Relaxed point defects in HfTa5C5 (C2/m)

Each is one defect in a periodic cell, named by the atoms that it adds and removes. Nearby atoms may have rearranged, and its site needn't be the most stable one. Unless it was free, the lattice is the bulk crystal's, which may come from another functional.

Cu in place of one Hf atom (C30CuHf5Ta30), relaxed in r2SCAN:
66
Lattice="-2.9816 6.7561 -5.9516 -5.9633 0 -11.9032 -9.9573 0 0.0084" pbc="T T T"
C -13.922 6.755 -17.847
Ta -15.995 6.752 -16.891
C -11.004 6.749 -16.821
Ta -17.89 4.544 -15.893
Ta -12.923 6.755 -15.855
C -12.928 4.506 -15.832
C -7.947 6.749 -15.825
Ta -14.94 4.498 -14.865
Ta -9.94 6.753 -14.92
Ta -6.988 2.236 -13.857
C -16.922 4.504 -13.902
Ta -11.989 4.505 -13.869
C -11.935 6.755 -13.91
Ta -7.008 6.754 -13.858
Ta -13.921 2.242 -12.855
C -8.894 2.242 -12.887
C -13.885 4.498 -12.887
Ta -8.912 4.497 -12.862
Ta -13.901 6.755 -12.863
C -8.901 6.754 -12.889
Hf -10.939 2.244 -11.892
C -5.965 2.264 -11.889
C -10.938 4.5 -11.895
Hf -5.96 4.51 -11.895
Hf -10.934 6.755 -11.902
C -5.959 6.751 -11.894
C -12.988 2.243 -10.896
Ta -7.951 2.222 -10.923
Ta -12.963 4.495 -10.917
C -7.992 4.496 -10.897
C -12.971 6.755 -10.893
Ta -7.974 6.754 -10.914
Ta -14.905 2.21 -9.935
C -9.946 2.247 -9.88
Ta -9.889 4.495 -9.916
C -4.956 4.5 -9.88
Ta -11.958 2.257 -8.912
Ta -6.939 4.492 -8.922
Ta -11.929 6.749 -8.906
C -8.955 4.505 -7.953
C -3.997 6.746 -7.978
C -13.941 2.248 -7.95
Ta -9.01 2.253 -7.915
Ta -3.996 4.531 -7.892
Ta -8.975 6.755 -7.925
C -10.865 6.748 -6.958
C -10.906 2.255 -6.935
Ta -5.928 2.256 -6.91
Ta -10.958 4.519 -6.899
C -5.912 4.511 -6.935
Ta -5.885 6.753 -6.876
Hf -2.98 2.24 -5.944
C -7.957 2.254 -5.942
Hf -7.959 4.51 -5.942
C -2.983 4.505 -5.939
Ta -9.984 2.259 -4.969
Ta -4.962 4.529 -4.977
C -5.01 2.255 -4.946
C -10.008 4.51 -4.944
Ta -11.886 0.002 -3.968
Ta -6.906 2.259 -3.968
C -6.96 0 -3.928
C -1.978 2.252 -3.931
Ta -3.963 2.259 -2.972
C -5.972 2.25 -2.001
Cu -9.831 0.234 -0.339

Cu in place of one Ta atom (C30CuHf6Ta29), relaxed in r2SCAN:
66
Lattice="-2.9816 6.7561 -5.9516 -5.9633 0 -11.9032 -9.9573 0 0.0084" pbc="T T T"
Ta -17.821 4.557 -15.883
C -12.915 4.518 -15.839
Ta -14.918 4.493 -14.871
Ta -6.995 2.259 -13.88
C -16.921 4.518 -13.904
Ta -12.016 4.557 -13.86
Ta -13.899 2.253 -12.882
C -8.905 2.27 -12.909
C -13.887 4.505 -12.886
Ta -8.897 4.541 -12.828
Hf -5.976 0.002 -11.883
C -5.966 2.242 -11.887
Hf -10.94 2.27 -11.908
C -10.932 4.518 -11.912
Hf -5.958 4.491 -11.892
Ta -12.919 0.002 -10.964
C -8.015 0.002 -10.956
Ta -8.001 2.219 -10.971
C -12.968 2.255 -10.905
Ta -12.956 4.508 -10.91
C -7.992 4.49 -10.891
C -14.904 0.002 -9.883
Ta -9.859 0.002 -9.93
Ta -14.839 2.203 -9.932
C -9.934 2.242 -9.887
Ta -9.902 4.502 -9.919
C -4.961 4.49 -9.888
Cu -6.958 0.006 -8.926
Ta -11.937 2.267 -8.92
Ta -6.958 4.463 -8.924
C -8.969 0.002 -7.957
C -13.94 2.242 -7.952
C -8.955 4.49 -7.96
Ta -4.057 0.002 -7.918
Ta -9.034 2.203 -7.908
Ta -4.014 4.502 -7.928
C -5.923 4.49 -6.957
Ta -10.954 0.002 -6.876
C -5.9 0.002 -6.892
Ta -5.915 2.219 -6.877
C -10.906 2.255 -6.935
Ta -10.917 4.507 -6.93
Hf -7.94 0.002 -5.965
C -7.95 2.242 -5.96
Hf -7.958 4.491 -5.956
C -2.977 0.002 -5.942
Hf -2.976 2.27 -5.94
C -2.984 4.518 -5.936
Ta -9.975 2.253 -4.958
C -9.986 4.505 -4.953
Ta -5.019 4.541 -5.02
C -9.994 0.002 -4.939
Ta -4.968 0.002 -4.911
C -5.011 2.27 -4.939
Ta -11.896 0.002 -3.953
Ta -6.921 2.258 -3.968
C -6.959 0.002 -3.938
C -1.979 2.27 -3.937
Ta -8.955 0.002 -2.968
Ta -3.976 2.298 -2.972
C -10.951 0.002 -1.999
Ta -6.013 0.002 -1.983
C -5.973 2.27 -2.008
C -7.916 0.002 -0.997
Ta -2.985 0.002 -1.034
C -4.976 0.002 -0.003

Cu in place of one C atom (C29CuHf6Ta30), relaxed in r2SCAN:
66
Lattice="-2.9816 6.7561 -5.9516 -5.9633 0 -11.9032 -9.9573 0 0.0084" pbc="T T T"
C -10.992 6.75 -16.851
Ta -17.851 4.516 -15.866
Ta -12.89 6.733 -15.872
C -12.932 4.507 -15.843
C -7.943 6.75 -15.839
Ta -14.918 4.464 -14.86
C -16.923 4.51 -13.91
Ta -11.975 4.528 -13.878
Ta -7.015 6.745 -13.884
C -11.934 6.753 -13.906
Ta -13.764 2.252 -12.947
C -8.932 2.252 -12.908
C -13.874 4.51 -12.899
Ta -8.914 4.485 -12.857
C -8.91 6.754 -12.897
Hf -10.942 2.252 -11.899
Cu -5.963 2.252 -11.903
C -10.942 4.511 -11.899
Hf -5.963 4.63 -11.903
Hf -10.942 6.753 -11.899
Ta -12.969 0.019 -10.941
C -12.952 2.252 -10.89
Ta -8.12 2.252 -10.851
Ta -12.969 4.485 -10.941
C -8.01 4.51 -10.899
C -12.974 6.754 -10.901
C -9.979 2.252 -9.876
Ta -9.909 4.528 -9.92
C -4.961 4.51 -9.888
Ta -14.869 6.745 -9.914
C -9.95 6.753 -9.892
Ta -14.793 2.252 -9.782
Ta -6.966 0.04 -8.938
Ta -11.909 2.252 -8.907
Ta -6.966 4.464 -8.938
C -8.952 4.507 -7.955
C -13.941 6.75 -7.959
C -13.909 2.252 -7.919
Ta -8.996 2.252 -7.911
Ta -4.033 4.516 -7.932
Ta -8.993 6.733 -7.926
Ta -10.901 0.006 -6.923
C -10.902 2.252 -6.939
Ta -5.953 2.252 -6.906
Ta -10.901 4.498 -6.923
C -5.929 4.506 -6.946
C -10.892 6.75 -6.947
C -2.982 0.015 -5.952
Hf -2.982 2.252 -5.952
C -2.982 4.489 -5.952
Hf -2.982 6.63 -5.952
C -7.96 2.252 -5.947
Hf -7.96 4.507 -5.947
C -7.96 6.749 -5.947
Ta -5.02 0.006 -4.972
Ta -9.968 2.252 -4.988
C -5.018 2.252 -4.956
Ta -5.02 4.498 -4.972
C -9.992 4.506 -4.949
Ta -6.925 2.252 -3.984
C -2.011 2.252 -3.976
Ta -8.954 0.04 -2.956
Ta -4.012 2.252 -2.988
Ta -1.128 2.252 -2.113
C -5.942 2.252 -2.019
Ta -2.951 0.019 -0.954

Ag in place of one Hf atom (AgC30Hf5Ta30), relaxed in r2SCAN:
66
Lattice="-2.9816 6.7561 -5.9516 -5.9633 0 -11.9032 -9.9573 0 0.0084" pbc="T T T"
C -12.931 4.504 -15.837
Ta -14.94 4.493 -14.872
Ta -6.98 2.23 -13.859
C -16.925 4.505 -13.908
Ta -11.994 4.502 -13.874
Ta -13.928 2.244 -12.87
C -8.893 2.246 -12.893
C -13.889 4.502 -12.894
Ta -8.916 4.497 -12.869
Hf -10.942 2.249 -11.899
C -5.963 2.313 -11.903
C -10.942 4.503 -11.899
Hf -5.963 4.53 -11.903
Ta -13 0 -10.957
C -8.084 0 -10.854
C -12.99 2.246 -10.905
Ta -7.956 2.244 -10.928
Ta -12.968 4.497 -10.929
C -7.995 4.502 -10.904
Ta -9.965 0 -9.9
Ta -14.903 2.23 -9.939
C -9.95 2.252 -9.886
Ta -9.89 4.502 -9.924
C -4.959 4.505 -9.89
C -4.924 0 -9.829
Ta -6.969 0 -8.961
Ta -11.958 2.263 -8.92
Ta -6.944 4.493 -8.926
C -8.957 0 -7.965
C -13.943 2.251 -7.957
C -8.952 4.504 -7.961
Ta -4.028 0 -7.901
Ta -9.012 2.254 -7.922
Ta -3.999 4.526 -7.908
Ta -10.92 0 -6.925
C -5.926 0 -6.944
C -10.907 2.254 -6.942
Ta -5.934 2.259 -6.917
Ta -10.947 4.512 -6.918
C -5.912 4.51 -6.941
C -2.982 0 -5.952
Hf -2.982 2.226 -5.952
C -2.982 4.443 -5.952
Hf -7.96 0 -5.947
C -7.96 2.253 -5.947
Hf -7.96 4.507 -5.947
C -9.994 0 -4.95
Ta -5.001 0 -4.97
Ta -9.986 2.259 -4.978
C -5.014 2.254 -4.953
C -10.009 4.51 -4.954
Ta -4.974 4.512 -4.977
Ta -11.892 0 -3.994
Ta -6.908 2.254 -3.973
Ta -11.922 4.526 -3.987
C -6.964 0 -3.93
C -1.978 2.251 -3.938
Ta -3.962 2.263 -2.974
Ta -8.951 0 -2.934
C -1.039 0 -2.074
Ta -5.955 0 -1.995
C -5.971 2.252 -2.009
C -7.836 0 -1.041
Ta -2.92 0 -0.938
C -4.979 0 0.004
Ag 0 0 0

Ag in place of one Ta atom (AgC30Hf6Ta29), relaxed in r2SCAN:
66
Lattice="-2.9816 6.7561 -5.9516 -5.9633 0 -11.9032 -9.9573 0 0.0084" pbc="T T T"
Ta -17.808 4.55 -15.889
C -12.92 4.519 -15.843
Ta -14.922 4.479 -14.873
Ta -6.996 2.258 -13.885
C -16.924 4.519 -13.903
Ta -12.036 4.55 -13.856
Ta -13.904 2.25 -12.887
C -8.91 2.271 -12.917
C -13.897 4.502 -12.884
Ta -8.894 4.537 -12.817
Hf -5.975 0 -11.897
C -5.97 2.236 -11.884
Hf -10.944 2.272 -11.914
C -10.936 4.52 -11.918
Hf -5.962 4.484 -11.888
Ta -12.91 0 -10.977
C -8.053 0 -11.024
Ta -8.011 2.219 -10.985
C -12.965 2.254 -10.91
Ta -12.959 4.506 -10.907
C -7.995 4.485 -10.886
C -14.825 0 -9.913
Ta -9.876 0 -9.948
Ta -14.826 2.206 -9.938
C -9.938 2.237 -9.891
Ta -9.909 4.499 -9.917
C -4.964 4.484 -9.889
Ag -6.962 0 -8.925
Ta -11.94 2.278 -8.921
Ta -6.962 4.456 -8.925
C -13.942 2.237 -7.951
C -8.959 4.484 -7.962
C -9.056 0 -7.93
Ta -4.048 0 -7.902
Ta -9.055 2.206 -7.905
Ta -4.015 4.499 -7.933
C -5.929 4.485 -6.965
Ta -10.971 0 -6.865
Ta -5.912 2.219 -6.865
C -10.916 2.254 -6.932
Ta -10.922 4.506 -6.935
C -5.871 0 -6.827
Hf -7.948 0 -5.953
C -7.954 2.236 -5.966
Hf -7.962 4.484 -5.962
C -2.986 0 -5.933
Hf -2.98 2.272 -5.937
C -2.988 4.52 -5.933
Ta -9.977 2.25 -4.955
C -9.984 4.502 -4.958
Ta -5.03 4.537 -5.034
C -10 0 -4.937
Ta -4.963 0 -4.882
C -5.013 2.271 -4.934
Ta -11.899 0 -3.952
Ta -6.927 2.258 -3.966
C -6.966 0 -3.937
C -1.982 2.272 -3.937
Ta -8.959 0 -2.969
Ta -3.98 2.3 -2.974
C -10.951 0 -2.002
Ta -6.018 0 -1.987
C -5.978 2.272 -2.01
Ta -2.998 0 -1.065
C -7.918 0 -1.002
C -4.974 0 -0.014

Ag in place of one C atom (AgC29Hf6Ta30), relaxed in r2SCAN:
66
Lattice="-2.9816 6.7561 -5.9516 -5.9633 0 -11.9032 -9.9573 0 0.0084" pbc="T T T"
Ta -17.843 4.519 -15.866
Ta -12.896 6.726 -15.868
C -12.928 4.507 -15.843
Ta -14.91 4.462 -14.859
C -16.916 4.505 -13.906
Ta -11.962 4.538 -13.879
Ta -7.015 6.746 -13.88
Ta -13.685 2.254 -12.993
C -8.925 2.254 -12.905
C -13.869 4.507 -12.898
Ta -8.91 4.484 -12.854
Ag -15.917 2.254 -11.893
Hf -10.938 2.254 -11.898
C -10.938 4.513 -11.898
Hf -15.917 4.719 -11.894
Hf -10.938 6.753 -11.898
Ta -12.966 0.024 -10.942
C -8.007 0.001 -10.897
C -12.951 2.254 -10.891
Ta -12.966 4.484 -10.942
C -8.007 4.507 -10.897
Ta -8.192 2.254 -10.802
C -4.96 0.004 -9.89
C -10.006 2.254 -9.859
Ta -9.914 4.538 -9.917
C -4.96 4.505 -9.89
Ta -14.861 6.746 -9.915
Ta -14.746 2.254 -9.708
Ta -6.966 0.046 -8.936
Ta -11.895 2.254 -8.896
Ta -6.966 4.462 -8.936
C -8.948 0.001 -7.953
C -8.948 4.507 -7.953
C -13.896 2.254 -7.889
Ta -8.994 2.254 -7.902
Ta -4.033 4.519 -7.929
Ta -8.98 6.726 -7.927
Ta -10.887 0.013 -6.926
C -5.927 0.001 -6.943
C -10.898 2.254 -6.936
Ta -5.954 2.254 -6.895
Ta -10.887 4.495 -6.926
C -5.927 4.507 -6.943
C -12.935 0.043 -5.942
Hf -12.935 2.254 -5.942
C -7.956 2.254 -5.946
C -12.935 4.465 -5.942
Hf -7.956 4.512 -5.946
Hf -12.935 6.546 -5.942
C -7.956 6.751 -5.946
Ta -5.026 0.013 -4.966
Ta -9.959 2.254 -4.997
C -5.015 2.254 -4.956
Ta -5.026 4.495 -4.966
C -9.986 0.001 -4.949
C -9.986 4.507 -4.949
Ta -6.919 2.254 -3.99
C -2.016 2.254 -4.003
C -6.965 0.001 -3.939
Ta -8.947 0.046 -2.956
Ta -4.018 2.254 -2.996
Ta -1.167 2.254 -2.184
C -10.953 0.004 -2.002
C -5.907 2.254 -2.033
C -7.906 0.001 -0.995
Ta -2.947 0.024 -0.95

Ca in place of one Hf atom (C30CaHf5Ta30), relaxed in r2SCAN:
66
Lattice="-2.9816 6.7561 -5.9516 -5.9633 0 -11.9032 -9.9573 0 0.0084" pbc="T T T"
C -12.924 4.505 -15.837
Ta -14.925 4.503 -14.868
Ta -6.995 2.248 -13.87
C -16.916 4.507 -13.904
Ta -11.984 4.505 -13.871
Ta -13.904 2.25 -12.866
C -8.9 2.254 -12.897
C -13.883 4.506 -12.893
Ta -8.915 4.504 -12.868
Ca -15.917 0.002 -11.893
C -10.938 0.002 -11.898
C -15.917 2.309 -11.893
Hf -10.938 2.254 -11.898
Hf -15.917 4.524 -11.894
C -10.938 4.506 -11.898
Ta -12.966 0.002 -10.933
C -8.053 0.002 -10.869
Ta -7.972 2.25 -10.929
C -12.976 2.254 -10.899
Ta -12.961 4.504 -10.927
C -7.993 4.506 -10.903
Ta -9.934 0.002 -9.909
Ta -14.881 2.248 -9.925
C -9.943 2.255 -9.886
Ta -9.892 4.504 -9.924
C -4.96 4.507 -9.891
C -4.934 0.002 -9.838
Ta -6.967 0.002 -8.926
Ta -11.943 2.258 -8.916
Ta -6.952 4.503 -8.927
C -8.954 0.002 -7.958
C -13.934 2.253 -7.953
C -8.952 4.505 -7.958
Ta -4.018 0.002 -7.908
Ta -9.002 2.255 -7.92
Ta -4.014 4.513 -7.919
Ta -10.913 0.002 -6.923
C -5.921 0.002 -6.941
C -10.901 2.254 -6.941
Ta -5.933 2.256 -6.917
Ta -10.923 4.51 -6.914
C -5.919 4.506 -6.945
C -12.935 0.002 -5.942
Hf -7.956 0.002 -5.946
Hf -12.935 2.237 -5.942
C -7.956 2.255 -5.946
C -12.935 4.451 -5.942
Hf -7.957 4.506 -5.946
C -9.991 0.002 -4.951
Ta -5 0.002 -4.969
Ta -9.979 2.256 -4.976
C -5.012 2.254 -4.951
Ta -4.99 4.51 -4.978
C -9.994 4.506 -4.947
Ta -11.895 0.002 -3.984
Ta -6.911 2.256 -3.973
Ta -11.899 4.512 -3.973
C -6.959 0.002 -3.934
C -1.979 2.253 -3.94
Ta -8.946 0.002 -2.966
Ta -3.97 2.258 -2.976
C -10.979 0.002 -2.054
Ta -5.979 0.002 -1.983
C -5.97 2.255 -2.006
C -7.86 0.002 -1.023
Ta -2.947 0.002 -0.958

Ca in place of one Ta atom (C30CaHf6Ta29), relaxed in r2SCAN:
66
Lattice="-2.9816 6.7561 -5.9516 -5.9633 0 -11.9032 -9.9573 0 0.0084" pbc="T T T"
Ta -17.786 4.545 -15.895
C -12.925 4.511 -15.845
Ta -14.918 4.501 -14.871
Ta -6.989 2.261 -13.886
C -16.912 4.511 -13.898
Ta -12.051 4.545 -13.847
Ta -13.899 2.247 -12.883
C -8.906 2.274 -12.917
C -13.9 4.499 -12.879
Ta -8.884 4.535 -12.806
C -5.961 2.244 -11.895
Hf -10.943 2.272 -11.912
C -10.936 4.517 -11.904
Hf -5.955 4.488 -11.887
Ta -12.903 0.002 -10.963
C -8.05 0.002 -11.011
Ta -8.014 2.226 -10.994
C -12.955 2.262 -10.913
Ta -12.956 4.514 -10.908
C -7.992 4.486 -10.882
C -14.809 0.002 -9.92
Ta -9.915 0.002 -9.945
Ta -14.804 2.215 -9.944
C -9.943 2.25 -9.893
Ta -9.909 4.499 -9.914
C -4.96 4.482 -9.887
Ca -6.958 0.002 -8.924
Ta -11.937 2.259 -8.92
Ta -6.958 4.435 -8.924
C -8.956 4.482 -7.96
C -9.064 0.002 -7.919
Ta -4 0.002 -7.902
C -13.93 2.25 -7.946
Ta -9.069 2.215 -7.896
Ta -4.007 4.499 -7.934
C -5.924 4.486 -6.966
Ta -10.971 0.002 -6.877
Ta -5.902 2.226 -6.854
C -10.918 2.262 -6.927
Ta -10.918 4.514 -6.931
C -5.866 0.002 -6.837
C -7.955 2.244 -5.953
Hf -7.961 4.488 -5.961
Hf -7.958 0.002 -5.925
C -2.992 0.002 -5.915
Hf -2.973 2.272 -5.936
C -2.98 4.517 -5.944
Ta -9.974 2.247 -4.956
C -9.973 4.499 -4.961
Ta -5.032 4.535 -5.042
C -10.002 0.002 -4.932
Ta -4.961 0.002 -4.898
C -5.01 2.274 -4.93
Ta -11.898 0.002 -3.953
Ta -6.927 2.261 -3.962
C -6.957 0.002 -3.929
C -1.978 2.278 -3.936
Ta -8.955 0.002 -2.968
Ta -3.976 2.325 -2.972
C -10.953 0.002 -2.007
Ta -6.012 0.002 -1.983
C -5.974 2.278 -2.009
C -7.908 0.002 -1.004
Ta -2.991 0.002 -1.046
Hf -9.952 0.002 -0.011
C -4.961 0.002 -0.03

Ca in place of one C atom (C29CaHf6Ta30), relaxed in r2SCAN:
66
Lattice="-2.9816 6.7561 -5.9516 -5.9633 0 -11.9032 -9.9573 0 0.0084" pbc="T T T"
Ta -15.816 6.746 -16.892
C -10.906 6.739 -16.806
Ta -12.828 6.749 -15.87
Ta -14.91 4.516 -14.897
Ta -10 5.789 -14.84
C -11.856 6.752 -13.956
Ta -12.022 4.398 -13.877
C -16.862 4.467 -13.921
Ta -16.921 6.739 -13.908
C -8.884 2.232 -12.954
C -8.889 6.733 -12.982
Ta -13.882 2.222 -12.875
C -13.895 4.509 -12.896
Ta -13.883 6.745 -12.903
Ta -8.86 4.438 -12.845
Hf -10.914 2.246 -11.913
Hf -15.893 4.519 -11.929
C -10.927 4.487 -11.876
Hf -10.906 6.748 -11.931
C -15.903 6.75 -11.949
C -15.876 2.239 -11.85
Ta -8.027 2.32 -11.062
Ta -12.91 4.543 -10.965
Ta -7.962 6.737 -10.951
C -12.888 2.265 -10.943
C -7.959 4.521 -10.884
Ta -14.691 2.467 -9.991
C -9.919 2.264 -9.906
Ta -9.887 4.519 -9.941
C -14.88 4.565 -9.898
C -9.91 6.749 -9.914
Ca -6.886 1.253 -8.955
Ta -11.919 2.22 -8.946
Ta -6.927 4.505 -8.938
C -13.923 2.247 -7.982
C -8.931 4.526 -7.969
Ta -9.114 2.368 -7.887
Ta -13.915 4.526 -7.913
C -13.886 6.75 -7.935
C -5.897 4.521 -6.991
C -10.919 2.255 -6.936
Ta -10.9 4.535 -6.899
Ta -5.914 6.741 -6.92
Ta -5.84 2.326 -6.805
Hf -12.898 2.229 -5.976
C -7.931 2.248 -5.979
C -12.89 4.486 -5.965
Hf -7.925 4.501 -5.954
C -7.939 6.752 -5.951
Hf -12.904 6.741 -5.94
C -9.959 0.003 -4.974
Ta -9.929 2.224 -4.986
Ta -4.983 4.44 -5.034
C -9.934 4.496 -4.972
C -4.979 2.231 -4.923
Ta -11.859 0.006 -3.977
Ta -6.928 2.221 -3.981
Ta -11.814 4.354 -3.993
C -6.971 4.46 -3.954
C -11.907 2.231 -3.944
Ta -8.914 0.004 -2.974
Ta -3.957 2.303 -2.984
Ta -5.99 0.001 -1.988
Ta -10.917 2.223 -1.971
C -5.953 2.227 -2.017
C -7.879 0.001 -0.987

Nb in place of one Hf atom (C30Hf5NbTa30), relaxed in r2SCAN:
66
Lattice="-2.9816 6.7561 -5.9516 -5.9633 0 -11.9032 -9.9573 0 0.0084" pbc="T T T"
C -12.924 4.507 -15.837
Ta -14.919 4.505 -14.872
Ta -6.997 2.247 -13.868
C -16.914 4.505 -13.907
Ta -11.981 4.506 -13.872
Ta -13.903 2.249 -12.87
C -8.899 2.25 -12.894
C -13.881 4.505 -12.892
Ta -8.916 4.505 -12.875
Nb -15.917 0.002 -11.893
C -10.938 0.002 -11.898
C -15.917 2.237 -11.893
Hf -10.938 2.252 -11.898
Hf -15.917 4.496 -11.893
C -10.938 4.506 -11.898
Ta -12.967 0.002 -10.928
C -7.978 0.002 -10.914
C -12.977 2.25 -10.901
Ta -7.973 2.249 -10.925
Ta -12.96 4.505 -10.921
C -7.995 4.505 -10.903
Ta -9.879 0.002 -9.929
C -4.968 0.002 -9.906
Ta -14.879 2.246 -9.927
C -9.942 2.254 -9.886
Ta -9.895 4.507 -9.924
C -4.962 4.505 -9.888
Ta -6.951 0.002 -8.939
Ta -11.937 2.256 -8.92
Ta -6.957 4.504 -8.923
C -8.952 0.002 -7.957
C -13.933 2.255 -7.955
C -8.952 4.507 -7.958
Ta -4.026 0.002 -7.932
Ta -9 2.254 -7.92
Ta -4.016 4.514 -7.917
Ta -10.919 0.002 -6.914
C -5.922 0.002 -6.948
C -10.9 2.255 -6.941
Ta -5.935 2.255 -6.923
Ta -10.921 4.512 -6.919
C -5.918 4.51 -6.942
C -12.935 0.002 -5.942
Hf -7.957 0.002 -5.946
Hf -12.935 2.264 -5.942
C -7.956 2.254 -5.946
C -12.935 4.523 -5.942
Hf -7.956 4.508 -5.946
Ta -4.995 0.002 -4.978
Ta -9.978 2.255 -4.969
C -5.013 2.255 -4.951
Ta -4.992 4.512 -4.973
C -9.991 0.002 -4.944
C -9.995 4.511 -4.95
Ta -11.887 0.002 -3.96
Ta -6.913 2.254 -3.972
Ta -11.897 4.514 -3.975
C -6.961 0.002 -3.935
C -1.98 2.255 -3.937
Ta -8.963 0.002 -2.953
Ta -3.975 2.256 -2.972
C -10.945 0.002 -1.986
Ta -6.034 0.002 -1.963
C -5.971 2.254 -2.006
C -7.935 0.002 -0.978
Ta -2.945 0.002 -0.964

Nb in place of one Ta atom (C30Hf6NbTa29), relaxed in r2SCAN:
66
Lattice="-2.9816 6.7561 -5.9516 -5.9633 0 -11.9032 -9.9573 0 0.0084" pbc="T T T"
C -12.926 4.505 -15.84
Ta -14.922 4.502 -14.873
Ta -7.006 2.252 -13.877
C -16.918 4.505 -13.906
Ta -11.989 4.506 -13.87
Ta -13.899 2.252 -12.87
C -8.906 2.253 -12.899
C -13.887 4.504 -12.893
Ta -8.919 4.506 -12.87
Hf -5.963 0 -11.902
Hf -10.942 2.253 -11.9
C -5.963 2.251 -11.902
C -10.942 4.505 -11.9
Hf -5.963 4.503 -11.902
Ta -12.961 0 -10.927
C -8.004 0 -10.915
C -12.976 2.252 -10.901
Ta -7.986 2.25 -10.932
Ta -12.963 4.504 -10.923
C -7.999 4.503 -10.903
C -14.911 0 -9.888
Ta -9.895 0 -9.927
Ta -14.874 2.25 -9.924
C -9.944 2.251 -9.888
Ta -9.899 4.504 -9.925
C -4.966 4.503 -9.892
Nb -6.962 0 -8.925
Ta -11.94 2.254 -8.921
Ta -6.962 4.502 -8.925
C -8.97 0 -7.954
C -13.936 2.251 -7.954
C -8.957 4.503 -7.959
Ta -4.028 0 -7.923
Ta -9.007 2.25 -7.919
Ta -4.024 4.504 -7.925
Ta -10.92 0 -6.915
C -5.92 0 -6.935
C -10.905 2.252 -6.941
Ta -5.937 2.25 -6.918
Ta -10.917 4.504 -6.919
C -5.925 4.503 -6.947
Hf -2.982 2.253 -5.951
C -2.982 4.505 -5.951
Hf -7.96 0 -5.949
C -2.982 0 -5.949
C -7.96 2.251 -5.948
Hf -7.96 4.503 -5.948
Ta -5.002 0 -4.971
Ta -9.982 2.252 -4.972
C -5.017 2.253 -4.952
Ta -5.005 4.506 -4.981
C -9.996 0 -4.948
C -9.994 4.504 -4.949
Ta -11.897 0 -3.97
Ta -6.918 2.252 -3.974
Ta -11.892 4.506 -3.972
C -6.964 0 -3.935
C -1.985 2.253 -3.94
Ta -8.959 0 -2.969
Ta -3.98 2.254 -2.974
C -10.953 0 -2.004
Ta -6.021 0 -1.969
C -5.976 2.253 -2.007
C -7.921 0 -0.991
Ta -2.958 0 -0.976
C -4.978 0 0.002

Nb in place of one C atom (C29Hf6NbTa30), relaxed in r2SCAN:
66
Lattice="-2.9816 6.7561 -5.9516 -5.9633 0 -11.9032 -9.9573 0 0.0084" pbc="T T T"
C -12.939 4.507 -15.831
Ta -7.936 4.532 -15.835
Ta -14.876 4.379 -14.888
Ta -7.028 2.253 -13.86
Ta -11.974 4.485 -13.855
C -7.016 4.596 -13.889
C -8.927 2.21 -12.877
C -13.874 4.485 -12.867
Ta -13.93 2.263 -12.844
Ta -9.021 4.34 -12.786
Hf -10.979 2.243 -11.889
C -5.988 2.254 -11.889
C -10.964 4.501 -11.875
Hf -6.007 4.534 -11.903
Ta -12.942 0.002 -11.061
C -8.067 0.002 -10.944
Ta -7.997 2.249 -10.893
C -13.006 2.276 -10.906
Ta -12.989 4.506 -10.914
C -8.023 4.474 -10.853
Ta -10.026 0.002 -9.905
Ta -4.955 2.228 -9.884
C -9.957 2.253 -9.88
Ta -9.928 4.502 -9.897
C -4.994 4.503 -9.879
C -4.941 0.002 -9.771
Ta -7.188 0.002 -9.061
Ta -11.895 2.38 -8.936
Ta -6.981 4.52 -8.919
Ta -12.954 0.001 -8.41
C -8.984 0.002 -7.953
C -4.034 2.165 -7.938
Ta -8.992 2.276 -7.903
C -8.982 4.507 -7.935
Ta -4.047 4.508 -7.908
Nb -5.119 0.002 -7.417
Ta -10.811 0.002 -6.85
C -10.893 2.276 -6.916
Ta -10.948 4.497 -6.892
C -5.945 4.55 -6.925
Ta -6.04 2.42 -6.835
C -3.061 0.002 -6.044
Hf -3.026 2.226 -5.952
Hf -7.923 0.002 -5.942
C -7.983 2.259 -5.923
Hf -7.997 4.517 -5.937
C -3.007 4.506 -5.937
Ta -10.007 2.255 -4.963
C -10.024 4.484 -4.955
C -9.959 0.002 -4.908
C -5.042 2.286 -4.902
Ta -5.015 4.511 -4.941
Ta -4.994 0.002 -4.726
Ta -11.905 0.002 -3.953
C -7.001 0.002 -3.915
Ta -6.946 2.258 -3.946
C -2.012 2.257 -3.928
Ta -8.978 0.002 -2.967
Ta -3.999 2.24 -2.967
Ta -6.029 0.002 -1.97
C -1.02 0.002 -2.003
C -6 2.254 -1.983
C -7.982 0.002 -1.033
Ta -2.994 0.002 -0.965
C -5.002 0.002 0.002
Hf -0.02 0.002 -0.002
